Relaxed surfaces of InMo2Ta7N10 (P-6m2)

Miller indices refer to the conventional cell with roughly a = 2.9 Å, c = 29.9 Å. A slab's termination, or an adsorbate's site, needn't be the most stable one. Unless it was free, the lattice is the bulk crystal's, which may come from another functional.

A (10-10) slab (5 In, 10 Mo, 50 N and 35 Ta atoms), relaxed in r2SCAN+rVV10 with the first 40 atoms held:
100
Lattice="2.92 0 0 0 29.8934 0 0 0 25.8583" pbc="T T F"
Mo 1.46 3.454 10.822
Ta 1.46 6.294 10.822
Ta 1.46 9.18 10.822
Ta 1.46 12.063 10.822
Ta 1.46 14.947 10.822
Ta 1.46 17.83 10.822
Ta 1.46 20.713 10.822
Ta 1.46 23.599 10.822
Mo 1.46 26.44 10.822
In 1.46 0 12.508
N 1.46 2.264 12.508
N 1.46 4.874 12.508
N 1.46 7.742 12.508
N 1.46 10.623 12.508
N 1.46 13.506 12.508
N 1.46 16.388 12.508
N 1.46 19.27 12.508
N 1.46 22.152 12.508
N 1.46 25.019 12.508
N 1.46 27.629 12.508
Mo 0 3.454 13.351
Ta 0 6.294 13.351
Ta 0 9.18 13.351
Ta 0 12.063 13.351
Ta 0 14.947 13.351
Ta 0 17.83 13.351
Ta 0 20.713 13.351
Ta 0 23.599 13.351
Mo 0 26.44 13.351
In 0 0 15.036
N 0 2.264 15.036
N 0 4.874 15.036
N 0 7.742 15.036
N 0 10.623 15.036
N 0 13.506 15.036
N 0 16.388 15.036
N 0 19.27 15.036
N 0 22.152 15.036
N 0 25.019 15.036
N 0 27.629 15.036
In 1.46 0 7.399
N 1.46 2.254 7.524
N 1.46 27.64 7.524
N 1.46 7.73 7.633
N 1.46 10.618 7.627
N 1.46 13.504 7.628
N 1.46 16.39 7.628
N 1.46 19.275 7.627
N 1.46 22.163 7.633
N 1.46 4.873 7.654
N 1.46 25.02 7.654
Ta 0 6.282 8.232
Ta 0 9.176 8.225
Ta 0 12.061 8.224
Ta 0 14.947 8.224
Ta 0 17.833 8.224
Ta 0 20.718 8.225
Ta 0 23.611 8.232
Mo 0 3.398 8.266
Mo 0 26.495 8.266
In 0 0 9.964
N 0 2.284 9.987
N 0 4.88 10.006
N 0 7.738 9.987
N 0 10.621 9.981
N 0 13.504 9.982
N 0 16.389 9.982
N 0 19.272 9.981
N 0 22.156 9.987
N 0 25.013 10.006
N 0 27.609 9.987
Mo 1.46 3.46 15.857
Ta 1.46 6.321 15.879
Ta 1.46 9.195 15.892
Ta 1.46 12.07 15.896
Ta 1.46 14.947 15.895
Ta 1.46 17.824 15.896
Ta 1.46 20.698 15.892
Ta 1.46 23.572 15.879
Mo 1.46 26.433 15.857
N 1.46 4.949 17.524
N 1.46 24.944 17.524
N 1.46 2.375 17.616
N 1.46 7.774 17.556
N 1.46 10.638 17.559
N 1.46 13.51 17.563
N 1.46 16.384 17.563
N 1.46 19.255 17.559
N 1.46 22.119 17.556
N 1.46 27.518 17.616
In 1.46 0 17.825
Mo 0 3.576 18.275
Mo 0 26.317 18.275
Ta 0 6.336 18.411
Ta 0 9.211 18.423
Ta 0 12.074 18.434
Ta 0 14.947 18.428
Ta 0 17.819 18.434
Ta 0 20.683 18.423
Ta 0 23.557 18.411

A (10-11) slab (5 In, 10 Mo, 50 N and 35 Ta atoms), relaxed in r2SCAN+rVV10 with the first 38 atoms held:
100
Lattice="2.92 0 0 1.46 30.0001 0 0 0 28.0479" pbc="T T F"
Ta 1.46 11.665 11.827
N 2.92 21.788 11.837
Ta 1.46 14.538 12.07
N 2.92 24.646 12.079
Ta 1.46 17.411 12.313
N 2.92 27.246 12.299
In 2.92 29.503 12.49
Ta 1.46 20.284 12.556
N 1.46 1.759 12.681
Ta 1.46 23.16 12.799
N 1.46 4.36 12.901
Mo 1.46 25.99 13.038
N 1.46 7.217 13.142
N 1.46 10.088 13.385
Mo 2.92 2.873 13.621
N 1.46 12.96 13.628
Ta 2.92 5.703 13.86
N 1.46 15.832 13.871
Ta 2.92 8.579 14.103
N 1.46 18.704 14.114
Ta 2.92 11.452 14.346
N 1.46 21.575 14.357
Ta 2.92 14.325 14.59
N 1.46 24.433 14.599
Ta 2.92 17.198 14.833
N 1.46 27.033 14.819
In 1.46 29.29 15.009
Ta 2.92 20.071 15.076
N 2.92 1.546 15.2
Ta 2.92 22.947 15.319
N 2.92 4.146 15.42
Mo 2.92 25.777 15.558
N 2.92 7.004 15.662
N 2.92 9.875 15.905
Mo 1.46 2.66 16.141
N 2.92 12.747 16.148
Ta 1.46 5.49 16.38
N 2.92 15.619 16.391
In 1.46 0.249 7.071
N 1.46 2.281 7.725
N 1.46 4.83 8.085
N 1.46 7.659 8.279
N 1.46 10.524 8.515
Mo 2.92 3.331 8.579
Ta 2.92 6.178 8.768
N 1.46 13.387 8.765
Ta 2.92 9.044 8.991
N 1.46 16.253 9.009
Ta 2.92 11.904 9.238
N 1.46 19.121 9.25
Ta 2.92 14.77 9.483
N 1.46 21.992 9.494
Ta 2.92 17.638 9.726
N 1.46 24.828 9.75
In 1.46 29.696 9.815
N 1.46 27.429 9.875
Ta 2.92 20.506 9.968
N 2.92 2.014 10.161
Ta 2.92 23.383 10.214
N 2.92 4.607 10.415
Mo 2.92 26.255 10.502
N 2.92 7.45 10.627
N 2.92 10.311 10.861
Mo 1.46 3.113 11.112
N 2.92 13.175 11.111
Ta 1.46 5.941 11.338
N 2.92 16.047 11.354
Ta 1.46 8.807 11.573
N 2.92 18.919 11.597
Ta 1.46 8.37 16.636
N 2.92 18.475 16.645
Ta 1.46 11.239 16.882
N 2.92 21.333 16.88
Ta 1.46 14.105 17.125
N 2.92 24.183 17.107
Ta 1.46 16.967 17.372
N 2.92 26.773 17.368
Ta 1.46 19.824 17.612
N 1.46 1.43 17.795
Ta 1.46 22.678 17.834
In 2.92 29.028 17.803
N 1.46 4.003 17.92
Mo 1.46 25.518 18.048
N 1.46 6.813 18.171
N 1.46 9.669 18.418
Mo 2.92 2.571 18.554
N 1.46 12.53 18.665
Ta 2.92 5.313 18.91
N 1.46 15.391 18.91
Ta 2.92 8.172 19.159
N 1.46 18.248 19.154
Ta 2.92 11.025 19.411
N 1.46 21.098 19.387
N 1.46 23.892 19.585
Ta 2.92 13.886 19.65
Ta 2.92 16.744 19.902
N 1.46 26.419 19.937
Ta 2.92 19.597 20.137
Ta 2.92 22.463 20.349
Mo 2.92 25.258 20.448

A (10-12) slab (5 In, 10 Mo, 50 N and 35 Ta atoms), relaxed in r2SCAN+rVV10 with the first 52 atoms held:
100
Lattice="2.92 0 0 0 30.3182 0 0 0 29.7376" pbc="T T F"
N 1.46 27.101 11.681
N 0 12.754 11.819
Ta 0 22.987 11.84
Ta 1.46 8.348 11.928
In 1.46 29.334 12.059
N 0 15.596 12.299
Mo 0 25.788 12.314
N 1.46 1.248 12.437
Ta 1.46 11.191 12.409
N 0 18.438 12.78
N 1.46 3.822 12.872
Ta 1.46 14.034 12.89
N 0 21.279 13.261
N 1.46 6.649 13.351
Ta 1.46 16.877 13.371
Mo 0 2.281 13.466
N 0 24.106 13.739
N 1.46 9.49 13.831
Ta 0 5.081 13.94
Ta 1.46 19.72 13.852
N 0 26.679 14.175
N 1.46 12.332 14.312
Ta 1.46 22.565 14.334
Ta 0 7.927 14.422
In 0 28.912 14.552
N 1.46 15.174 14.793
Mo 1.46 25.366 14.807
N 0 0.826 14.93
Ta 0 10.769 14.903
N 1.46 18.016 15.274
N 0 3.4 15.366
Ta 0 13.612 15.384
N 0 6.227 15.844
N 1.46 20.857 15.754
Ta 0 16.455 15.865
Mo 1.46 1.859 15.96
N 1.46 23.684 16.233
N 0 9.068 16.325
Ta 0 19.298 16.346
Ta 1.46 4.659 16.434
N 1.46 26.258 16.668
N 0 11.91 16.805
Ta 0 22.144 16.827
Ta 1.46 7.505 16.915
In 1.46 28.49 17.046
N 0 14.752 17.286
Mo 0 24.944 17.301
N 1.46 0.405 17.424
Ta 1.46 10.348 17.396
N 0 17.594 17.767
N 1.46 2.978 17.859
Ta 1.46 13.19 17.877
N 1.46 2.084 7.644
N 1.46 4.683 8.102
In 0 0.251 8.3
Mo 0 3.175 8.512
N 1.46 7.494 8.538
Ta 0 5.99 8.901
N 1.46 10.326 9.02
Ta 0 8.817 9.374
N 1.46 13.161 9.5
Ta 0 11.645 9.853
N 0 1.727 9.994
N 1.46 15.997 9.981
Ta 0 14.479 10.331
N 0 4.289 10.415
N 1.46 18.837 10.46
Ta 0 17.318 10.811
N 0 7.086 10.862
Mo 1.46 2.741 10.996
N 1.46 21.674 10.969
N 0 9.914 11.341
Ta 0 20.156 11.293
Ta 1.46 5.531 11.447
N 1.46 24.471 11.474
N 0 20.411 18.249
Mo 0 1.488 18.332
N 1.46 5.807 18.324
Ta 1.46 16.02 18.372
N 0 23.236 18.717
N 1.46 8.648 18.8
Ta 0 4.237 18.93
Ta 1.46 18.847 18.85
N 0 25.799 19.188
N 1.46 11.485 19.283
Ta 1.46 21.672 19.314
Ta 0 7.086 19.412
N 1.46 14.317 19.769
Mo 1.46 24.479 19.77
In 0 27.912 19.813
Ta 0 9.92 19.898
N 1.46 17.146 20.253
Ta 0 12.754 20.376
N 1.46 19.965 20.726
Ta 0 15.582 20.872
N 1.46 22.735 21.165
Ta 0 18.405 21.348
N 1.46 25.228 21.706
Ta 0 21.239 21.804
Mo 0 24.019 22.132

A (10-15) slab (5 In, 10 Mo, 50 N and 35 Ta atoms), relaxed in r2SCAN+rVV10 with the first 38 atoms held:
100
Lattice="2.92 0 0 1.46 32.4575 0 0 0 25.9975" pbc="T T F"
N 1.46 20.744 11.091
N 2.92 14.464 11.181
N 2.92 1.876 11.348
N 1.46 8.17 11.264
Ta 2.92 19.108 11.315
Ta 1.46 12.809 11.396
Ta 2.92 6.513 11.479
N 2.92 28.304 11.543
Ta 1.46 0.214 11.56
N 1.46 23.148 12.108
N 2.92 17.118 12.303
N 1.46 10.824 12.387
Mo 2.92 21.724 12.421
N 2.92 4.53 12.47
Ta 1.46 15.465 12.519
Ta 2.92 9.169 12.602
N 2.92 30.707 12.56
Ta 1.46 2.873 12.685
Mo 1.46 29.071 12.783
In 1.46 25.233 12.99
N 2.92 19.759 13.42
N 1.46 13.479 13.51
N 2.92 7.185 13.593
Ta 1.46 18.123 13.644
N 1.46 0.891 13.677
Ta 2.92 11.824 13.725
Ta 1.46 5.528 13.808
N 1.46 27.319 13.872
Ta 1.46 31.687 13.889
N 2.92 22.163 14.437
N 1.46 16.133 14.632
N 2.92 9.839 14.716
N 1.46 3.545 14.799
Ta 2.92 14.48 14.848
Mo 1.46 20.739 14.75
Ta 1.46 8.184 14.931
N 1.46 29.722 14.889
Ta 2.92 1.887 15.014
N 1.46 24.451 7.182
N 2.92 18.951 7.839
N 1.46 12.703 7.925
Ta 1.46 17.392 7.923
Mo 2.92 23.535 7.862
In 1.46 27.488 7.915
N 2.92 6.418 8.006
Ta 2.92 11.147 8.014
N 1.46 0.145 8.101
Ta 1.46 4.859 8.094
Mo 1.46 31.116 8.304
N 2.92 21.673 8.821
N 1.46 15.494 8.881
Ta 1.46 20.053 8.902
N 2.92 9.216 8.954
Ta 2.92 13.818 8.99
N 1.46 2.932 9.05
Ta 1.46 7.531 9.071
Ta 2.92 1.272 9.159
N 1.46 29.338 9.206
N 2.92 24.084 9.749
N 1.46 18.093 9.989
N 1.46 5.527 10.15
N 2.92 11.816 10.07
Mo 1.46 22.635 10.134
Ta 2.92 16.438 10.217
Ta 1.46 10.151 10.293
N 1.46 31.734 10.268
Ta 2.92 3.867 10.382
In 2.92 26.282 10.501
Mo 2.92 30.066 10.483
Mo 2.92 28.117 15.059
In 2.92 24.229 15.517
N 1.46 18.738 15.703
N 2.92 12.511 15.848
N 1.46 6.224 15.931
Ta 2.92 17.101 15.943
Ta 1.46 10.826 16.035
N 1.46 32.395 16.011
Ta 2.92 4.542 16.116
N 2.92 26.485 16.23
Ta 2.92 30.712 16.239
N 1.46 21.026 16.821
N 2.92 15.115 16.987
Mo 2.92 19.711 17.002
N 1.46 8.836 17.074
N 2.92 2.568 17.15
Ta 1.46 13.457 17.238
Ta 2.92 7.178 17.322
Ta 1.46 0.929 17.396
Mo 1.46 27.195 17.518
N 2.92 28.881 17.579
N 2.92 17.698 17.99
N 1.46 11.449 18.084
N 2.92 5.177 18.164
Ta 1.46 16.27 18.211
Ta 2.92 9.988 18.299
In 1.46 23.686 18.322
N 2.92 31.465 18.271
Ta 1.46 3.718 18.381
Ta 1.46 30.047 18.566
N 1.46 25.929 18.659

A (10-13) slab (5 In, 10 Mo, 50 N and 35 Ta atoms), relaxed in r2SCAN+rVV10 with the first 66 atoms held:
100
Lattice="2.92 0 0 1.46 30.841 0 0 0 31.4683" pbc="T T F"
Ta 1.46 5.064 11.709
In 2.92 29.39 11.795
N 2.92 9.467 11.957
Ta 2.92 16.867 12.096
N 1.46 21.264 12.342
N 1.46 0.743 12.352
Ta 1.46 7.861 12.419
N 2.92 12.261 12.666
Ta 2.92 19.662 12.805
N 1.46 3.273 12.994
N 1.46 24.043 13.047
Ta 1.46 10.656 13.129
N 2.92 15.055 13.375
Mo 2.92 1.689 13.462
Ta 2.92 22.459 13.515
N 1.46 6.052 13.7
N 1.46 26.573 13.689
Ta 1.46 13.451 13.838
N 2.92 17.849 14.084
Ta 2.92 4.442 14.161
Mo 2.92 25.212 14.214
In 1.46 28.767 14.246
N 1.46 8.845 14.408
Ta 1.46 16.245 14.547
N 2.92 0.121 14.803
N 2.92 20.641 14.793
Ta 2.92 7.239 14.871
N 1.46 11.639 15.117
Ta 1.46 19.04 15.256
N 2.92 2.651 15.445
N 2.92 23.421 15.499
Ta 2.92 10.034 15.58
N 1.46 14.433 15.826
Mo 1.46 1.067 15.913
Ta 1.46 21.837 15.966
N 2.92 25.951 16.14
N 2.92 5.43 16.151
Ta 2.92 12.829 16.289
N 1.46 17.227 16.535
Ta 1.46 3.82 16.612
Mo 1.46 24.59 16.665
In 2.92 28.145 16.698
N 2.92 8.223 16.86
Ta 2.92 15.623 16.998
N 1.46 20.019 17.244
Ta 1.46 6.617 17.322
N 2.92 30.34 17.255
N 2.92 11.017 17.569
Ta 2.92 18.418 17.707
N 1.46 2.029 17.896
N 1.46 22.799 17.95
Ta 1.46 9.412 18.031
N 2.92 13.811 18.278
Mo 2.92 0.445 18.364
Ta 2.92 21.215 18.417
N 1.46 4.808 18.602
N 1.46 25.329 18.592
Ta 1.46 12.207 18.74
N 2.92 16.605 18.987
Ta 2.92 3.198 19.063
Mo 2.92 23.968 19.116
In 1.46 27.523 19.149
N 1.46 7.601 19.311
Ta 1.46 15.001 19.449
N 2.92 19.397 19.695
Ta 2.92 5.995 19.773
N 1.46 1.962 7.64
In 2.92 0.074 8.149
N 1.46 4.514 8.31
Mo 2.92 2.977 8.591
N 1.46 7.278 8.974
Ta 2.92 5.75 9.211
N 1.46 10.063 9.68
N 2.92 1.407 9.947
Ta 2.92 8.53 9.913
N 1.46 12.849 10.387
N 2.92 3.924 10.577
Ta 2.92 11.312 10.615
Mo 1.46 2.335 11.032
N 1.46 15.632 11.121
N 2.92 6.676 11.257
Ta 2.92 14.099 11.323
N 1.46 18.409 11.876
N 1.46 10.398 20.001
Ta 1.46 17.778 20.17
N 2.92 22.137 20.367
Ta 2.92 8.792 20.493
N 1.46 13.19 20.714
Ta 1.46 20.554 20.847
N 2.92 24.596 21.068
Ta 2.92 11.577 21.198
N 1.46 15.975 21.425
Mo 1.46 23.35 21.525
Ta 2.92 14.367 21.907
N 1.46 18.759 22.136
Ta 2.92 17.151 22.62
N 1.46 21.478 22.732
Ta 2.92 19.992 23.282
Mo 2.92 22.637 24.024
N 1.46 23.505 24.687

A (10-15) slab (5 In, 10 Mo, 50 N and 35 Ta atoms), relaxed in r2SCAN+rVV10 with the first 39 atoms held:
100
Lattice="2.92 0 0 1.46 32.4575 0 0 0 26.115" pbc="T T F"
N 1.46 18.103 10.991
N 2.92 11.809 11.075
Mo 1.46 22.709 11.109
N 1.46 5.515 11.158
Ta 2.92 16.45 11.207
N 1.46 31.693 11.248
Ta 1.46 10.154 11.29
Ta 2.92 3.858 11.372
Mo 2.92 30.056 11.471
In 2.92 26.218 11.678
N 1.46 20.744 12.108
N 2.92 14.464 12.198
N 1.46 8.17 12.281
Ta 2.92 19.108 12.331
N 2.92 1.876 12.365
Ta 1.46 12.809 12.413
Ta 2.92 6.513 12.496
Ta 1.46 0.214 12.577
N 2.92 28.304 12.56
N 1.46 23.148 13.125
N 2.92 17.118 13.32
N 1.46 10.824 13.404
Mo 2.92 21.724 13.438
N 2.92 4.53 13.487
Ta 1.46 15.465 13.536
Ta 2.92 9.169 13.619
N 2.92 30.707 13.577
Ta 1.46 2.873 13.701
Mo 1.46 29.071 13.8
In 1.46 25.233 14.007
N 2.92 19.759 14.437
N 1.46 13.479 14.527
N 2.92 7.185 14.61
N 1.46 0.891 14.694
Ta 2.92 11.824 14.742
Ta 1.46 18.123 14.66
Ta 1.46 5.528 14.825
N 1.46 27.319 14.889
Ta 1.46 31.687 14.906
N 1.46 22.519 7.641
N 2.92 16.343 7.74
N 1.46 10.059 7.821
Ta 1.46 14.79 7.826
Ta 2.92 21.103 7.769
N 2.92 3.791 7.91
Ta 2.92 8.502 7.91
Ta 1.46 2.229 7.993
N 2.92 30.312 8.092
N 1.46 25.062 8.523
N 2.92 19.128 8.685
N 2.92 6.573 8.849
N 1.46 12.857 8.764
Ta 1.46 17.46 8.804
Mo 2.92 23.766 8.796
N 1.46 0.389 8.929
Ta 2.92 11.175 8.883
Ta 1.46 4.893 8.974
Mo 1.46 30.999 9.049
In 1.46 27.237 9.216
N 2.92 21.688 9.826
N 1.46 15.454 9.881
N 2.92 9.166 9.964
Ta 1.46 20.074 10.03
N 1.46 2.886 10.054
Ta 2.92 13.792 10.105
Ta 1.46 7.503 10.189
N 1.46 29.294 10.242
Ta 2.92 1.207 10.257
N 2.92 24.119 10.788
N 2.92 22.147 15.472
N 1.46 16.118 15.639
N 2.92 9.857 15.743
N 1.46 3.573 15.826
Ta 2.92 14.452 15.841
Mo 1.46 20.738 15.76
Ta 1.46 8.172 15.928
N 1.46 29.773 15.897
Ta 2.92 1.892 16.006
Mo 2.92 28.129 16.09
In 2.92 24.244 16.471
N 1.46 18.69 16.73
N 2.92 12.462 16.887
N 1.46 6.184 16.97
Ta 2.92 17.056 17.046
N 1.46 32.392 17.041
Ta 1.46 10.804 17.132
Ta 2.92 4.528 17.215
N 2.92 26.435 17.308
Ta 2.92 30.744 17.27
N 1.46 21.056 17.811
N 2.92 15.063 17.897
N 1.46 8.798 17.977
Mo 2.92 19.663 17.953
N 2.92 2.532 18.059
Ta 1.46 13.605 18.11
N 2.92 28.83 18.091
Ta 2.92 7.338 18.193
Ta 1.46 1.076 18.273
Mo 1.46 27.4 18.329
In 1.46 22.981 18.926
